Relaxed structures: Fm-3m PaN(111) on P6/mmm TaB2(0001)

3 cells of PaN(111) on 4 of TaB2(0001), with [11-2] along [11-20]; the film is strained by +2.0% and +2.0% in the plane and −3.1% along its normal. The learned potential PET-MAD placed the film on the substrate, for up to three pairs of terminations. DFT then relaxed up to 6 Å on each side of the interface, with the rest of the substrate held and the rest of the film rigid, and the same atoms of each slab alone.

The interface (32 B, 15 N, 15 Pa and 16 Ta atoms), relaxed in r2SCAN+rVV10:
78
Lattice="6.1639 0 0 -3.082 5.3381 0 0 0 40.32" pbc="T T F"
Ta 1.539 2.668 7.254
Ta 4.621 2.668 7.254
Ta -0.002 5.338 7.254
Ta 3.08 5.338 7.254
B 1.54 0.89 8.806
B 4.621 0.89 8.806
B -0.002 1.778 8.806
B 3.08 1.778 8.806
B -0.001 3.559 8.806
B 3.08 3.559 8.806
B -1.543 4.447 8.806
B 1.539 4.447 8.806
Ta -1.541 2.668 10.471
Ta 1.541 2.668 10.471
Ta -3.082 5.337 10.471
Ta 0 5.337 10.471
B 1.541 0.89 12.128
B 4.623 0.89 12.128
B 0 1.779 12.128
B 3.082 1.779 12.128
B 0 3.559 12.128
B 3.082 3.559 12.128
B -1.541 4.448 12.128
B 1.541 4.448 12.128
Ta 0 0 13.783
Ta 3.082 0 13.783
Ta -1.541 2.669 13.783
Ta 1.541 2.669 13.783
B 1.549 0.886 15.429
B 4.616 0.885 15.429
B 0 1.779 15.396
B 3.082 1.77 15.429
B 0 3.567 15.428
B 3.082 3.559 15.396
B -1.533 4.452 15.428
B 1.534 4.453 15.429
Ta 0.001 0 16.989
Ta -1.541 2.669 16.99
Ta 1.541 2.669 16.989
Ta 0 5.337 17.148
B -0.002 1.781 18.582
B 3.085 3.557 18.582
B 1.518 0.905 18.782
B 4.65 0.902 18.791
B 3.079 1.808 18.791
B 0.001 3.53 18.791
B -1.565 4.434 18.79
B 1.567 4.435 18.783
Pa 3.085 0.001 20.835
Pa 0.004 1.782 21.03
Pa 3.087 3.561 21.03
N 1.044 0 22.372
N 4.107 1.77 22.369
N 1.025 3.57 22.372
Pa 5.134 0.002 23.774
Pa 2.063 1.775 23.774
Pa -1.019 3.567 23.774
N 3.087 0.001 25.157
N 0.005 1.78 25.168
N 3.086 3.56 25.168
Pa 1.031 0 26.564
Pa 4.113 1.78 26.564
Pa 1.031 3.559 26.564
N 5.142 0 27.943
N 2.061 1.779 27.943
N -1.022 3.559 27.943
Pa 0.013 1.775 29.356
Pa 3.095 3.554 29.356
Pa 0.013 5.333 29.356
N 4.12 1.776 30.645
N 1.038 3.556 30.645
N -2.044 5.335 30.645
Pa 2.069 1.769 32.274
Pa -1.013 3.548 32.274
Pa 2.069 5.328 32.274
N 0.012 1.772 33.102
N 3.094 3.552 33.102
N 0.012 5.331 33.102

The strained slab of Fm-3m PaN(111) alone (15 N and 15 Pa atoms), relaxed in r2SCAN+rVV10:
30
Lattice="6.1639 0 0 -3.082 5.3381 0 0 0 25.6" pbc="T T F"
Pa 3.104 0.004 6.715
Pa 0.022 1.783 6.715
Pa 3.104 3.562 6.715
N 4.128 1.778 8.02
N 1.046 3.558 8.02
N -2.036 5.337 8.02
Pa 2.073 1.778 9.449
Pa -1.009 3.557 9.449
Pa 2.073 5.337 9.449
N 0.017 1.775 10.844
N 3.099 3.555 10.844
N 0.017 5.334 10.844
Pa 4.125 1.773 12.248
Pa 1.043 3.552 12.248
Pa -2.039 5.332 12.248
N 2.072 1.772 13.627
N -1.01 3.552 13.627
N 2.072 5.331 13.627
Pa 0.024 1.768 15.039
Pa 3.106 3.547 15.039
Pa 0.024 5.326 15.039
N 4.132 1.769 16.329
N 1.05 3.549 16.329
N -2.032 5.328 16.329
Pa 2.08 1.762 17.957
Pa -1.002 3.542 17.957
Pa 2.08 5.321 17.957
N 0.024 1.765 18.785
N 3.106 3.545 18.785
N 0.024 5.324 18.785

The interface (32 B, 15 N, 15 Pa and 16 Ta atoms), relaxed in r2SCAN+rVV10:
78
Lattice="6.1639 0 0 -3.082 5.3381 0 0 0 40.32" pbc="T T F"
B 1.542 0.887 7.106
B 4.624 0.887 7.106
B 0.002 1.778 7.106
B 3.084 1.778 7.106
B 0.001 3.556 7.106
B 3.083 3.556 7.106
B -1.539 4.447 7.106
B 1.543 4.447 7.106
Ta 1.541 2.667 8.735
Ta 4.623 2.667 8.735
Ta 0 5.336 8.735
Ta 3.082 5.336 8.735
B 1.54 0.89 10.371
B 4.622 0.89 10.371
B 0 1.779 10.371
B 3.082 1.779 10.371
B -0.001 3.559 10.371
B 3.081 3.559 10.371
B -1.541 4.448 10.371
B 1.541 4.448 10.371
Ta 0 0 12.012
Ta 3.082 0 12.012
Ta -1.541 2.669 12.012
Ta 1.541 2.669 12.012
B 1.541 0.89 13.667
B 4.623 0.89 13.667
B 0 1.779 13.667
B 3.082 1.779 13.667
B 0 3.559 13.667
B 3.082 3.559 13.667
B -1.541 4.448 13.667
B 1.541 4.448 13.667
Ta 3.082 0 15.306
Ta -1.537 2.675 15.312
Ta 1.539 2.665 15.312
Ta 3.08 5.335 15.312
B 1.538 0.887 16.979
B 4.619 0.894 16.975
B 0.001 1.779 16.977
B 3.088 1.778 16.975
B 0.005 3.561 16.98
B 3.081 3.559 16.977
B 1.541 4.444 16.979
B -1.542 4.454 16.98
Ta 6.114 0.001 18.54
Ta 1.567 2.627 18.541
Ta -1.516 2.712 18.538
Ta 3.082 0 18.556
Pa 4.04 1.666 21.244
Pa 0.958 3.673 21.247
Pa -1.925 5.337 21.246
N 5.219 0 22.627
N 2.008 1.853 22.627
N -1.076 3.48 22.628
Pa -0.004 1.778 24.012
Pa 3.079 3.558 24.012
Pa -0.004 5.337 24.018
N 4.104 1.775 25.403
N 1.022 3.559 25.404
N -2.056 5.336 25.404
Pa 2.05 1.775 26.803
Pa -1.032 3.555 26.803
Pa 2.05 5.334 26.803
N -0.003 1.775 28.182
N 3.079 3.554 28.182
N -0.003 5.334 28.182
Pa 4.113 1.77 29.595
Pa 1.031 3.55 29.595
Pa -2.051 5.329 29.595
N 2.057 1.772 30.885
N -1.025 3.551 30.885
N 2.057 5.331 30.885
Pa 0.005 1.765 32.513
Pa 3.087 3.544 32.513
Pa 0.005 5.324 32.513
N 4.113 1.768 33.341
N 1.031 3.547 33.341
N -2.051 5.327 33.341

The interface (32 B, 15 N, 15 Pa and 16 Ta atoms), relaxed in r2SCAN+rVV10:
78
Lattice="6.1639 0 0 -3.082 5.3381 0 0 0 38.4" pbc="T T F"
B 1.542 0.887 6.55
B 4.624 0.887 6.55
B 0.001 3.556 6.55
B 3.083 3.556 6.55
B 0.002 1.778 6.55
B 3.084 1.778 6.55
B -1.539 4.447 6.55
B 1.543 4.447 6.55
Ta 1.541 2.667 8.178
Ta 4.623 2.667 8.178
Ta 0 5.336 8.178
Ta 3.082 5.336 8.178
B 1.54 0.89 9.814
B 4.622 0.89 9.814
B 0 1.779 9.814
B 3.082 1.779 9.814
B -0.001 3.559 9.814
B 3.081 3.559 9.814
B -1.541 4.448 9.814
B 1.541 4.448 9.814
Ta 0 0 11.456
Ta 3.082 0 11.456
Ta -1.541 2.669 11.456
Ta 1.541 2.669 11.456
B 1.541 0.89 13.111
B 4.623 0.89 13.111
B 0 1.779 13.111
B 3.082 1.779 13.111
B 0 3.559 13.111
B 3.082 3.559 13.111
B -1.541 4.448 13.111
B 1.541 4.448 13.111
Ta 1.542 2.671 14.749
Ta 3.079 0 14.754
Ta -1.54 2.666 14.754
Ta 3.081 5.337 14.763
B 1.543 0.901 16.44
B 4.612 0.887 16.441
B 0.009 1.787 16.44
B 3.083 1.779 16.369
B 3.086 3.55 16.443
B -0.001 3.559 16.369
B -1.538 4.437 16.441
B 1.531 4.448 16.443
Ta 0 0 18.005
Ta 3.048 0.002 18.006
Ta -1.523 2.64 18.006
Ta 1.555 2.694 18.015
N 3.084 1.776 19.406
N -0.004 3.557 19.406
N 3.081 5.334 20.039
Pa 1.03 1.779 20.86
Pa 4.111 3.544 20.856
Pa 1.017 5.329 20.856
N 5.153 1.74 22.243
N 2.071 3.587 22.243
N -1.067 5.332 22.242
Pa 3.08 1.774 23.666
Pa -0.003 3.553 23.666
Pa 3.08 5.333 23.686
N 1.025 1.773 25.08
N 4.106 3.552 25.08
N 1.025 5.331 25.08
Pa 5.132 1.773 26.462
Pa 2.05 3.552 26.462
Pa -1.032 5.332 26.462
N 3.076 1.773 27.81
N -0.006 3.553 27.81
N 3.076 5.332 27.81
Pa 1.034 1.775 29.248
Pa -2.048 3.554 29.248
Pa 1.034 5.333 29.248
N -1.025 1.776 30.698
N 2.057 3.555 30.698
N -1.025 5.335 30.698
Pa 0.007 0.002 31.897
Pa 3.089 1.781 31.897
Pa 0.007 3.56 31.897

The strained slab of Fm-3m PaN(111) alone (15 N and 15 Pa atoms), relaxed in r2SCAN+rVV10:
30
Lattice="6.1639 0 0 -3.082 5.3381 0 0 0 25.6" pbc="T T F"
N 3.079 1.763 6.886
N -0.003 3.543 6.886
N 3.079 5.322 6.886
Pa 1.024 1.763 7.675
Pa 4.106 3.543 7.675
Pa 1.024 5.322 7.675
N 5.134 1.764 9.114
N 2.052 3.544 9.114
N -1.031 5.323 9.114
Pa 3.08 1.765 10.571
Pa -0.002 3.544 10.571
Pa 3.08 5.324 10.571
N 1.025 1.764 11.971
N 4.107 3.543 11.971
N 1.025 5.323 11.971
Pa 5.132 1.764 13.353
Pa 2.05 3.544 13.353
Pa -1.032 5.323 13.353
N 3.077 1.765 14.7
N -0.005 3.544 14.7
N 3.077 5.324 14.7
Pa 1.034 1.766 16.139
Pa 4.116 3.546 16.139
Pa 1.034 5.325 16.139
N 5.139 1.767 17.589
N 2.057 3.547 17.589
N -1.024 5.326 17.589
Pa 3.089 1.772 18.787
Pa 0.007 3.552 18.787
Pa -3.075 5.331 18.787
